Relaxed structures from a DFT study of a vacancy of In next to interstitial H in InGaAs2 (P-4m2)

They can include metastable forms and reference structures, such as a clean host or a free molecule. Learned potentials proposed many of the starting structures, and made any amorphous part.

A periodic cell (As128Ga64HIn63, charge -2), relaxed in DD-r2SCAN (8% exact exchange):
256
Lattice="-16.5781 0 11.8196 16.5781 0 11.8196 0 16.5781 -11.8196" pbc="T T T"
As -0.002 14.503 -10.226
Ga -2.076 14.51 -8.859
In -0.003 8.296 -5.903
In -4.145 12.447 -5.897
In -0.006 12.445 -5.903
As -0.003 6.22 -4.31
As -4.14 10.368 -4.309
As -0.004 10.368 -4.311
As 4.137 10.365 -4.311
As -8.289 14.509 -4.313
As -4.136 14.511 -4.304
As -0.031 14.505 -4.31
As 4.141 14.501 -4.324
As 8.284 14.51 -4.314
Ga 2.068 6.224 -2.95
Ga -6.213 10.374 -2.951
Ga 6.213 10.366 -2.956
Ga -6.208 14.522 -2.955
Ga 2.053 14.47 -2.983
Ga 6.207 14.509 -2.951
Ga -2.074 6.23 -2.949
Ga -2.069 10.402 -2.93
Ga 2.061 10.382 -2.938
Ga -2.089 14.625 -2.869
As -2.074 8.305 -1.592
As 2.068 8.297 -1.591
As -6.204 12.443 -1.591
As 2.029 12.438 -1.569
As 6.206 12.435 -1.591
As -2.046 12.472 -1.587
In 0 0 -0.001
In -4.147 4.148 0.001
In 4.146 4.148 -0.002
In -0.003 4.155 0.003
In -8.288 8.289 -0.001
In -4.143 8.304 0.006
In -0.004 8.326 0.008
In 4.14 8.301 0.005
In 8.29 8.289 -0.001
In -8.277 12.438 -0.003
In 8.28 12.436 0
In 12.431 12.43 0.001
In -4.116 12.466 0.002
In 4.121 12.455 -0.004
In -0.023 12.598 0.104
As 0.002 14.827 1.425
As -4.15 2.073 1.595
As -0.002 2.075 1.593
As 4.15 2.073 1.591
As -8.294 6.216 1.596
As -4.148 6.222 1.594
As -0.003 6.234 1.591
As 4.144 6.221 1.594
As 8.294 6.215 1.594
As -12.434 10.357 1.594
As -8.284 10.363 1.594
As -4.138 10.377 1.594
As -0.003 10.407 1.583
As 4.132 10.374 1.595
As 8.284 10.362 1.596
As 12.431 10.356 1.594
As -12.428 14.505 1.591
As -8.272 14.509 1.594
As -4.102 14.535 1.591
As 4.096 14.494 1.628
As 8.273 14.507 1.595
As 12.428 14.505 1.595
Ga -10.348 14.508 2.947
Ga -6.173 14.514 2.932
Ga -1.948 14.517 2.878
Ga 1.921 14.506 2.902
Ga 6.186 14.507 2.949
Ga -2.076 2.068 2.961
Ga 2.074 2.073 2.952
Ga -6.22 6.216 2.958
Ga -2.074 6.219 2.958
Ga 2.069 6.219 2.957
Ga 6.22 6.219 2.952
Ga -10.358 10.359 2.952
Ga -6.206 10.367 2.955
Ga -2.06 10.374 2.961
Ga 2.052 10.372 2.961
Ga 6.204 10.366 2.954
Ga 10.358 10.362 2.958
Ga 14.504 10.359 2.958
Ga -14.504 14.505 2.952
Ga 10.35 14.507 2.953
As -2.073 0 4.325
As 2.07 0 4.31
As -6.217 4.143 4.318
As -2.076 4.145 4.315
As 2.067 4.145 4.314
As 6.222 4.144 4.311
As -10.365 8.288 4.317
As -6.215 8.29 4.317
As -2.073 8.29 4.316
As 2.068 8.29 4.316
As 6.213 8.29 4.317
As 10.363 8.288 4.317
As -14.511 12.433 4.314
As -10.356 12.434 4.311
As -6.208 12.442 4.311
As 2.061 12.443 4.311
As 6.211 12.436 4.319
As 10.361 12.435 4.318
As 14.502 12.433 4.315
As -2.062 12.453 4.298
In -4.154 0 5.923
In 0.007 0 5.924
In 4.143 0 5.905
In -8.293 4.14 5.911
In -4.145 4.131 5.922
In -0.006 4.133 5.917
In 4.147 4.148 5.902
In 8.298 4.14 5.905
In -12.44 8.291 5.914
In -8.29 8.288 5.91
In -4.141 8.282 5.917
In -0.003 8.282 5.916
In 4.138 8.287 5.914
In 8.289 8.29 5.91
In 12.437 8.296 5.917
In -12.431 12.43 5.902
In -8.28 12.438 5.905
In -4.125 12.439 5.895
In -0.006 12.427 5.905
In 4.126 12.438 5.903
In 8.285 12.438 5.911
As -12.437 2.069 7.504
As -8.289 2.069 7.507
As -4.136 2.067 7.516
As -0.031 2.073 7.51
As 4.141 2.077 7.496
As 8.284 2.068 7.506
As 12.433 2.069 7.5
As -12.437 6.214 7.504
As -8.289 6.215 7.506
As -4.14 6.21 7.511
As -0.004 6.21 7.508
As 4.137 6.213 7.509
As 8.289 6.214 7.503
As 12.435 6.212 7.501
As -8.289 10.364 7.503
As -4.143 10.366 7.501
As -0.003 10.358 7.509
As 4.141 10.364 7.505
As 8.289 10.363 7.506
As -4.145 14.509 7.5
As -0.003 14.508 7.499
As 4.141 14.509 7.504
Ga 2.053 2.108 8.837
Ga -10.364 2.07 8.862
Ga -6.208 2.056 8.865
Ga 6.207 2.069 8.869
Ga 10.362 2.072 8.861
Ga -10.364 6.217 8.865
Ga -6.213 6.204 8.869
Ga -2.069 6.176 8.89
Ga 2.061 6.196 8.881
Ga 6.213 6.212 8.863
Ga 10.364 6.219 8.863
Ga -2.074 10.348 8.871
Ga -6.214 10.359 8.863
Ga 2.068 10.354 8.869
Ga 6.214 10.361 8.865
Ga -6.216 14.506 8.861
Ga -2.071 14.503 8.86
Ga 2.065 14.504 8.86
Ga 6.214 14.508 8.862
Ga -2.089 1.953 8.95
As 2.136 0 10.148
As -10.339 0 10.23
As -6.152 0 10.244
As 6.174 0 10.241
As 10.35 0 10.226
As -14.508 4.147 10.227
As -10.357 4.144 10.226
As -6.204 4.135 10.228
As -2.046 4.106 10.233
As 6.206 4.143 10.228
As 10.357 4.145 10.226
As 14.503 4.15 10.226
As -10.364 8.292 10.226
As -6.215 8.285 10.225
As -2.074 8.273 10.227
As 2.068 8.281 10.229
As 6.214 8.286 10.226
As 10.363 8.293 10.225
As -6.222 12.433 10.226
As -2.075 12.428 10.226
As 2.07 12.431 10.227
As 6.221 12.434 10.226
As 2.029 4.14 10.251
As -1.757 0 10.384
H 0.85 0 10.934
In -3.969 0 11.747
In -12.421 0 11.813
In -8.242 0 11.809
In 8.267 0 11.814
In 12.427 0 11.818
In -8.277 4.14 11.817
In -4.116 4.112 11.822
In 4.121 4.123 11.815
In 8.28 4.142 11.82
In -4.143 8.274 11.826
In -0.004 8.252 11.828
In 4.14 8.277 11.824
In -0.003 12.423 11.823
In 4.146 12.43 11.818
In 4.11 0 11.882
In -0.023 3.98 11.923
As 0.002 1.75 13.245
As -4.102 2.043 13.41
As -8.272 2.069 13.413
As 4.096 2.084 13.447
As 8.273 2.071 13.415
As -4.138 6.201 13.414
As -0.003 6.171 13.403
As 4.132 6.204 13.415
As -0.003 10.344 13.411
Ga -1.948 2.061 14.697
Ga 1.921 2.072 14.722
Ga -10.348 2.071 14.766
Ga -6.173 2.064 14.751
Ga 6.186 2.071 14.769
Ga 10.35 2.071 14.773
Ga -6.206 6.211 14.774
Ga -2.06 6.204 14.781
Ga 2.052 6.206 14.781
Ga 6.204 6.212 14.773
Ga 2.069 10.359 14.776
As -10.357 0 16.133
As -6.205 0 16.131
As -2.067 0 16.112
As 2.064 0 16.118
As 6.203 0 16.136
As 10.357 0 16.134
As -6.208 4.136 16.13
As -2.062 4.125 16.117
As 2.061 4.135 16.13
As 6.211 4.143 16.138
As -2.073 8.287 16.136
As 2.068 8.288 16.136
In -8.276 0 17.721
In -4.115 0 17.71
In -0.005 0 17.704
In 4.112 0 17.715
In 8.278 0 17.725
In -4.125 4.139 17.715
In 4.126 4.14 17.723
In -0.006 4.151 17.724
As -0.003 2.07 19.318
Ga -2.071 2.075 20.68
Ga 2.065 2.074 20.68
As -2.076 0 22.045
As 2.076 0 22.045

A periodic cell (As128Ga64HIn63), relaxed in r2SCAN:
256
Lattice="-16.6122 0 11.8448 16.6122 0 11.8448 0 16.6122 -11.8448" pbc="T T T"
As -0.003 14.534 -10.239
Ga 2.077 14.538 -8.879
As -2.079 16.61 -7.52
In -0.002 8.309 -5.917
In -0.002 12.454 -5.92
In -8.307 16.61 -5.922
In 4.157 16.607 -5.918
As 0.022 6.238 -4.312
As -4.143 10.387 -4.309
As 0.023 10.38 -4.312
As 4.187 10.369 -4.308
As -8.307 14.544 -4.311
As -4.155 14.539 -4.32
As 0 14.535 -4.325
As 4.161 14.53 -4.318
As 8.305 14.536 -4.328
Ga -6.228 10.389 -2.952
Ga -2.058 10.386 -2.951
Ga -2.076 14.541 -2.961
Ga 2.08 14.529 -2.962
Ga -10.384 14.55 -2.954
Ga -6.23 14.55 -2.954
Ga -2.058 6.231 -2.95
Ga 2.115 10.378 -2.948
Ga 6.24 14.51 -2.947
Ga 10.371 14.51 -2.947
As -2.019 8.309 -1.588
As 2.211 8.309 -1.572
As 6.269 12.437 -1.591
As -6.227 12.469 -1.595
As -2.066 12.466 -1.595
As 2.094 12.458 -1.593
As 2.073 16.605 -1.594
As 6.231 16.595 -1.593
As 10.38 16.595 -1.593
In 0 -0.001 0.007
In -4.147 4.145 0.002
In 0.011 4.153 0.002
In 4.174 4.168 0.004
In -8.307 8.306 0.003
In -4.12 8.309 0.001
In 0.086 8.31 0.006
In 4.392 8.326 -0.007
In 4.187 12.441 -0.004
In 12.424 12.441 -0.004
In -12.467 12.468 -0.001
In -8.307 12.474 0
In -4.147 12.468 -0.001
In 0.015 12.462 0.001
In 4.153 16.594 0.003
In 8.306 16.562 0.01
In 12.458 16.594 0.003
In 8.305 12.295 0.095
H 8.306 7.471 0.951
As 8.306 10.064 1.441
As -4.149 2.067 1.594
As 0.002 2.08 1.605
As 4.155 2.09 1.602
As -8.307 6.222 1.591
As -4.144 6.229 1.592
As 0.015 6.232 1.6
As 4.18 6.249 1.597
As -12.473 10.388 1.593
As -8.307 10.39 1.591
As -4.141 10.388 1.593
As 0.025 10.386 1.601
As 4.216 10.38 1.612
As 12.395 10.38 1.612
As -12.465 14.547 1.594
As -4.148 14.547 1.594
As 0.002 14.533 1.606
As 4.163 14.52 1.602
As 8.306 14.476 1.592
As 12.448 14.52 1.602
As -8.307 14.554 1.595
As 8.306 6.156 1.696
Ga 6.364 10.406 2.91
Ga 10.247 10.406 2.91
Ga -2.08 2.076 2.965
Ga 2.079 2.083 2.967
Ga 6.231 2.089 2.966
Ga -6.226 6.231 2.952
Ga -2.071 6.231 2.96
Ga 2.092 6.242 2.96
Ga 6.204 6.236 3.03
Ga 10.407 6.236 3.03
Ga -10.389 10.388 2.952
Ga -6.225 10.388 2.952
Ga -2.065 10.386 2.959
Ga 2.113 10.378 2.953
Ga 14.498 10.378 2.953
Ga -10.387 14.55 2.953
Ga -6.226 14.55 2.953
Ga -2.078 14.538 2.966
Ga 2.086 14.531 2.961
Ga 6.243 14.525 2.97
Ga 10.368 14.525 2.97
Ga 14.525 14.531 2.961
As 2.079 0.003 4.328
As -6.222 4.147 4.302
As -2.08 4.159 4.328
As 2.082 4.164 4.328
As -10.386 8.31 4.307
As -6.227 8.31 4.307
As -2.071 8.309 4.32
As 2.088 8.31 4.33
As 6.233 8.337 4.335
As 10.378 8.337 4.334
As -14.533 12.456 4.331
As -10.391 12.47 4.305
As -6.222 12.47 4.305
As -2.08 12.456 4.331
As 2.086 12.451 4.325
As 6.24 12.453 4.33
As 10.371 12.453 4.33
As 14.525 12.452 4.325
As 2.078 16.61 4.325
As 6.231 16.61 4.322
As 10.38 16.61 4.322
As 6.225 4.148 4.357
In -4.158 0.001 5.922
In -0.002 0.001 5.923
In 8.305 0.002 5.927
In -8.307 4.131 5.884
In 4.143 4.15 5.948
In 12.468 4.15 5.948
In -12.446 4.163 5.928
In -4.167 4.163 5.928
In -0.004 4.161 5.927
In -12.457 8.312 5.919
In -8.307 8.312 5.91
In -4.157 8.312 5.919
In 0.001 8.309 5.928
In 4.163 8.313 5.937
In 8.306 8.298 5.936
In 12.448 8.313 5.937
In -12.446 12.45 5.935
In -4.168 12.45 5.935
In -8.307 12.483 5.891
In 0.001 12.454 5.925
In 4.164 12.458 5.925
In 8.306 12.47 5.935
In 12.447 12.458 5.925
In -4.158 16.607 5.927
In 8.305 4.152 5.953
As -12.458 2.081 7.519
As -8.307 2.079 7.514
As -4.155 2.081 7.519
As -0.002 2.08 7.521
As 4.15 2.067 7.534
As 8.305 2.069 7.536
As 12.461 2.067 7.534
As -12.433 6.246 7.526
As -8.307 6.206 7.46
As -4.18 6.246 7.526
As -0.023 6.238 7.533
As 4.142 6.235 7.537
As 8.306 6.232 7.545
As 12.469 6.235 7.537
As -8.307 10.411 7.469
As -4.189 10.369 7.537
As -0.024 10.38 7.533
As 4.142 10.387 7.536
As 8.305 10.384 7.53
As -4.162 14.53 7.527
As -0.001 14.535 7.52
As 4.154 14.539 7.524
Ga -14.533 2.085 8.884
Ga -10.38 2.093 8.88
Ga -6.233 2.093 8.88
Ga -2.081 2.085 8.884
Ga 2.07 2.07 8.89
Ga 6.228 2.062 8.897
Ga 10.383 2.062 8.897
Ga 14.54 2.07 8.89
Ga -14.498 6.242 8.896
Ga -2.115 6.242 8.896
Ga 2.056 6.231 8.895
Ga 6.222 6.225 8.9
Ga 10.389 6.225 8.9
Ga -10.331 6.301 8.885
Ga -6.283 6.301 8.885
Ga -10.324 10.339 8.91
Ga -6.29 10.339 8.91
Ga -2.116 10.378 8.897
Ga 2.057 10.386 8.894
Ga 6.227 10.389 8.893
Ga -2.081 14.529 8.883
Ga 2.075 14.542 8.883
As -10.383 0.018 10.25
As -6.231 0.018 10.25
As -2.075 0.008 10.247
As -10.386 4.185 10.217
As -6.227 4.185 10.217
As 2.065 12.466 10.25
As 6.226 4.145 10.254
As 10.385 4.145 10.254
As -14.521 4.16 10.251
As -2.092 4.16 10.251
As 2.066 4.151 10.25
As 14.545 4.15 10.25
As -10.027 8.307 10.297
As -6.586 8.307 10.297
As -2.212 8.309 10.272
As 2.018 8.309 10.257
As 6.213 8.309 10.255
As 10.398 8.309 10.255
As -6.271 12.437 10.254
As -2.095 12.458 10.251
As 6.226 12.469 10.25
As -2.075 16.605 10.251
In -12.461 0.015 11.845
In -4.152 0.015 11.845
In 4.145 4.145 11.846
In 8.306 4.133 11.85
In -8.307 4.177 11.798
In -4.175 4.168 11.848
In -0.013 4.153 11.846
In -4.394 8.326 11.838
In 4.119 8.309 11.846
In -0.016 12.462 11.845
In -8.307 0.028 11.851
In -0.002 -0.001 11.852
In -0.088 8.31 11.851
As 8.306 2.049 13.437
As -8.307 2.118 13.44
As -4.156 2.09 13.447
As -0.003 2.08 13.449
As 4.148 2.067 13.439
As -4.181 6.249 13.442
As -0.016 6.232 13.444
As 4.142 6.229 13.437
As -0.026 10.386 13.446
Ga -6.232 2.089 14.811
Ga -2.08 2.083 14.812
Ga 2.078 2.076 14.81
Ga 6.227 2.065 14.796
Ga 10.384 2.065 14.796
Ga -2.093 6.242 14.805
Ga 2.07 6.231 14.805
Ga 6.225 6.231 14.797
Ga 2.064 10.386 14.804
As 6.221 4.147 16.146
As -10.381 0.009 16.168
As -6.232 0.009 16.168
As -2.08 0.003 16.173
As -6.227 4.148 16.202
As -2.083 4.164 16.173
As 2.079 4.159 16.173
As -2.089 8.31 16.175
As 2.069 8.309 16.165
In 0.001 0.001 17.767
In 4.156 0.001 17.766
In 0.003 4.161 17.772
As 0.001 2.08 19.366
As 2.074 0.008 22.092

A periodic cell (As128Ga64HIn63, charge -1, net moment 1 μB), relaxed in r2SCAN:
256
Lattice="-16.6122 0 11.8448 16.6122 0 11.8448 0 16.6122 -11.8448" pbc="T T T"
As -0.004 14.533 -10.242
Ga 2.074 14.535 -8.88
As -2.079 16.61 -7.522
In -0.004 8.309 -5.923
In -0.004 12.452 -5.924
In 4.156 16.605 -5.918
In 8.305 16.607 -5.917
As 0.016 6.237 -4.316
As -4.146 10.386 -4.314
As 0.017 10.379 -4.316
As 4.183 10.371 -4.309
As -8.307 14.542 -4.315
As -4.155 14.537 -4.323
As 0 14.533 -4.326
As 4.161 14.527 -4.319
As 8.305 14.53 -4.325
Ga -2.062 6.233 -2.956
Ga -6.23 10.386 -2.959
Ga -2.063 10.384 -2.958
Ga 2.107 10.373 -2.956
Ga -10.383 14.548 -2.956
Ga -6.23 14.548 -2.956
Ga -2.077 14.539 -2.963
Ga 2.08 14.526 -2.962
Ga 6.238 14.503 -2.944
Ga 10.373 14.502 -2.944
As -2.03 8.308 -1.59
As 2.189 8.308 -1.575
As 6.267 12.43 -1.591
As -6.228 12.467 -1.597
As -2.067 12.463 -1.597
As 2.094 12.454 -1.596
As 2.075 16.605 -1.596
As 6.231 16.594 -1.595
As 10.38 16.594 -1.595
In 0 -0.001 0.004
In -4.147 4.148 0.001
In 0.012 4.155 -0.001
In 4.173 4.171 0.003
In -8.307 8.305 -0.001
In -4.125 8.308 -0.004
In 0.075 8.31 -0.004
In 4.372 8.327 -0.033
In 4.185 12.437 -0.005
In 12.426 12.437 -0.005
In -8.307 12.47 -0.001
In -4.147 12.465 -0.003
In 0.015 12.459 -0.003
In 4.154 16.595 0.003
In 8.305 16.562 0.01
In 12.457 16.595 0.003
In 8.306 12.288 0.088
H 8.306 7.468 0.939
As 8.305 10.065 1.445
As -4.15 2.068 1.595
As 0.002 2.079 1.601
As 4.155 2.088 1.6
As -8.307 6.224 1.592
As -4.145 6.23 1.593
As 0.013 6.233 1.597
As 4.174 6.255 1.591
As -12.471 10.386 1.593
As -8.307 10.388 1.593
As -4.143 10.386 1.593
As 0.022 10.383 1.598
As 4.208 10.374 1.608
As 12.403 10.374 1.608
As -12.464 14.544 1.595
As -4.149 14.544 1.595
As 0.003 14.533 1.603
As 4.162 14.52 1.599
As 8.305 14.473 1.588
As 12.449 14.52 1.599
As -8.307 14.551 1.595
As 8.306 6.159 1.694
Ga 2.115 10.377 2.945
Ga 6.359 10.403 2.898
Ga 10.252 10.403 2.898
Ga 14.496 10.377 2.945
Ga -2.078 2.077 2.963
Ga 2.08 2.082 2.966
Ga 6.231 2.087 2.963
Ga -6.226 6.233 2.954
Ga -2.069 6.233 2.957
Ga 2.094 6.242 2.954
Ga 6.201 6.24 3.018
Ga 10.411 6.24 3.018
Ga -10.388 10.384 2.954
Ga -6.225 10.384 2.954
Ga -2.063 10.384 2.956
Ga -10.386 14.543 2.957
Ga -6.227 14.543 2.957
Ga -2.076 14.534 2.964
Ga 2.087 14.53 2.96
Ga 6.244 14.524 2.967
Ga 10.367 14.524 2.967
Ga 14.524 14.53 2.96
As 2.078 0.002 4.327
As -6.226 4.151 4.308
As -2.08 4.158 4.325
As 2.08 4.163 4.325
As -10.385 8.309 4.314
As -6.228 8.309 4.314
As -2.073 8.309 4.32
As 2.085 8.31 4.327
As 6.23 8.336 4.331
As 10.381 8.336 4.331
As -14.533 12.455 4.328
As -10.388 12.465 4.312
As -6.226 12.465 4.312
As -2.081 12.455 4.328
As 2.084 12.451 4.322
As 6.238 12.452 4.325
As 10.373 12.452 4.325
As 14.527 12.451 4.322
As 2.077 16.61 4.323
As 6.231 16.61 4.321
As 10.38 16.61 4.321
As 6.225 4.15 4.35
In -8.307 0.002 5.924
In -4.157 0.002 5.921
In -0.002 0 5.923
In -8.307 4.149 5.9
In -12.45 4.166 5.926
In -4.163 4.166 5.926
In -0.002 4.162 5.923
In 4.145 4.15 5.942
In 8.305 4.152 5.945
In 12.466 4.15 5.942
In -12.46 8.312 5.92
In -8.307 8.312 5.917
In -4.153 8.312 5.92
In 0.003 8.309 5.921
In 4.163 8.312 5.927
In 8.306 8.298 5.924
In 12.448 8.312 5.927
In -12.451 12.445 5.933
In -4.163 12.445 5.933
In -8.307 12.465 5.906
In 0.003 12.452 5.92
In 4.164 12.457 5.918
In 8.305 12.469 5.925
In 12.447 12.457 5.919
In -4.158 16.605 5.927
As -12.458 2.082 7.518
As -8.307 2.083 7.516
As -4.156 2.082 7.518
As -0.003 2.08 7.52
As 4.15 2.068 7.531
As 8.305 2.069 7.532
As 12.461 2.068 7.531
As -12.438 6.243 7.524
As -8.306 6.217 7.484
As -4.175 6.243 7.524
As -0.017 6.237 7.529
As 4.144 6.235 7.532
As 8.306 6.232 7.538
As 12.467 6.235 7.532
As -8.306 10.398 7.492
As -4.184 10.371 7.536
As -0.018 10.379 7.529
As 4.144 10.386 7.531
As 8.305 10.383 7.523
As -4.162 14.527 7.526
As -0.002 14.533 7.519
As 4.153 14.537 7.522
Ga -14.532 2.086 8.884
Ga -10.381 2.098 8.883
Ga -6.232 2.098 8.883
Ga -2.081 2.086 8.884
Ga 2.071 2.071 8.889
Ga 6.228 2.062 8.895
Ga 10.382 2.062 8.895
Ga 14.54 2.071 8.889
Ga -14.506 6.246 8.888
Ga -2.107 6.246 8.888
Ga 2.061 6.233 8.889
Ga 6.224 6.227 8.894
Ga 10.387 6.227 8.894
Ga -10.348 6.321 8.896
Ga -6.265 6.321 8.896
Ga -10.34 10.319 8.919
Ga -6.273 10.318 8.92
Ga -2.108 10.373 8.888
Ga 2.062 10.384 8.887
Ga 6.229 10.386 8.885
Ga -2.081 14.526 8.883
Ga 2.075 14.539 8.882
As -10.383 0.017 10.248
As -6.231 0.017 10.248
As -2.076 0.006 10.245
As -14.522 4.162 10.248
As -10.389 4.19 10.217
As -6.225 4.19 10.217
As -2.092 4.162 10.248
As 2.067 4.151 10.248
As 14.544 4.151 10.248
As -2.095 12.454 10.249
As 2.066 12.463 10.248
As 6.226 12.466 10.248
As -2.076 16.605 10.249
As 6.226 4.146 10.251
As 10.385 4.145 10.251
As -10.048 8.306 10.324
As -6.567 8.306 10.325
As -2.191 8.308 10.27
As 2.029 8.308 10.255
As 6.216 8.308 10.252
As 10.395 8.308 10.252
As -6.268 12.43 10.254
In -12.46 0.012 11.845
In -4.153 0.012 11.845
In -0.001 -0.001 11.849
In 4.146 4.148 11.845
In 8.305 4.136 11.849
In -8.307 4.183 11.794
In -4.174 4.171 11.848
In -0.013 4.155 11.844
In -4.374 8.327 11.811
In -0.076 8.31 11.841
In 4.124 8.308 11.841
In -0.017 12.459 11.842
In 4.146 12.465 11.842
In -8.307 0.026 11.85
As -8.307 2.119 13.435
As -4.156 2.088 13.445
As -0.004 2.079 13.446
As 4.149 2.068 13.439
As 8.305 2.05 13.437
As -0.014 6.233 13.442
As 4.144 6.23 13.438
As -4.175 6.255 13.436
As -0.024 10.383 13.443
Ga -6.233 2.087 14.808
Ga -2.081 2.082 14.811
Ga 2.076 2.077 14.808
Ga 6.228 2.07 14.8
Ga 10.383 2.07 14.8
Ga -2.095 6.242 14.799
Ga 2.068 6.233 14.802
Ga 6.225 6.233 14.799
Ga 2.062 10.384 14.8
As -10.38 0.006 16.167
As -6.233 0.006 16.167
As -2.08 0.002 16.171
As -6.226 4.15 16.195
As -2.081 4.163 16.17
As 2.079 4.158 16.17
As 6.225 4.151 16.153
As -2.086 8.31 16.172
As 2.072 8.309 16.165
In 0.001 0 17.768
In 4.156 0.002 17.766
In 0.001 4.162 17.768
As 0.001 2.08 19.365
As 2.075 0.006 22.09
